Relaxed crystal structures

GaS2 (P-1), relaxed in r2SCAN+D4:
{"group": "P-1", "cell": {"a": 3.681, "b": 5.047, "c": 7.49, "alpha": 101.36, "beta": 96.9, "gamma": 96.1}, "sites": [["Ga", "2i", 0.209, 0.4928, 0.3301], ["S", "2i", 0.1495, 0.6776, 0.0872], ["S", "2i", 0.318, 0.7731, 0.6265]]}

HgGa2Se2 (R-3m), relaxed in r2SCAN+D4:
{"group": "R-3m", "cell": {"a": 3.746, "c": 33.037}, "sites": [["Hg", "3a", 0, 0, 0], ["Ga", "6c", 0, 0, 0.4633], ["Se", "6c", 0, 0, 0.2385]]}

GaS (R-3m), relaxed in r2SCAN+D4:
{"group": "R-3m", "cell": {"a": 3.589, "c": 23.292}, "sites": [["Ga", "6c", 0, 0, 0.0522], ["S", "6c", 0, 0, 0.2355]]}

Ga2Se5 (C2/m), relaxed in r2SCAN+D4:
{"group": "C2/m", "cell": {"a": 12.53, "b": 3.781, "c": 9.166, "beta": 125.91}, "sites": [["Ga", "4i", 0.3784, 0, 0.603], ["Se", "2a", 0, 0, 0], ["Se", "4i", 0.1794, 0, 0.6013], ["Se", "4i", 0.4162, 0, 0.1156]]}

GaS (R-3m), relaxed in optB88-vdW:
{"group": "R-3m", "cell": {"a": 3.641, "c": 23.309}, "sites": [["Ga", "6c", 0, 0, 0.0528], ["S", "6c", 0, 0, 0.2341]]}

Ga4Se3S (P63mc), relaxed in r2SCAN+D4:
{"group": "P6_3mc", "cell": {"a": 3.713, "c": 32.012}, "sites": [["Ga", "2a", 0, 0, 0], ["Ga", "2a", 0, 0, 0.0761], ["Ga", "2b", "1/3", "2/3", 0.2465], ["Ga", "2b", "1/3", "2/3", 0.3224], ["Se", "2a", 0, 0, 0.2099], ["Se", "2a", 0, 0, 0.3591], ["Se", "2b", "1/3", "2/3", 0.9634], ["S", "2b", "1/3", "2/3", 0.1075]]}

GaSe (P63mc), relaxed in r2SCAN+D4:
{"group": "P6_3mc", "cell": {"a": 3.757, "c": 32.302}, "sites": [["Ga", "2a", 0, 0, 0], ["Ga", "2a", 0, 0, 0.0753], ["Ga", "2b", "1/3", "2/3", 0.2497], ["Ga", "2b", "1/3", "2/3", 0.325], ["Se", "2a", 0, 0, 0.2139], ["Se", "2a", 0, 0, 0.3607], ["Se", "2b", "1/3", "2/3", 0.4642], ["Se", "2b", "1/3", "2/3", 0.611]]}

Ga4TeSe3 (P63mc), relaxed in r2SCAN+D4:
{"group": "P6_3mc", "cell": {"a": 3.842, "c": 32.671}, "sites": [["Ga", "2a", 0, 0, 0], ["Ga", "2a", 0, 0, 0.0745], ["Ga", "2b", "1/3", "2/3", 0.2433], ["Ga", "2b", "1/3", "2/3", 0.3175], ["Te", "2a", 0, 0, 0.3591], ["Se", "2a", 0, 0, 0.2091], ["Se", "2b", "1/3", "2/3", 0.4658], ["Se", "2b", "1/3", "2/3", 0.6086]]}
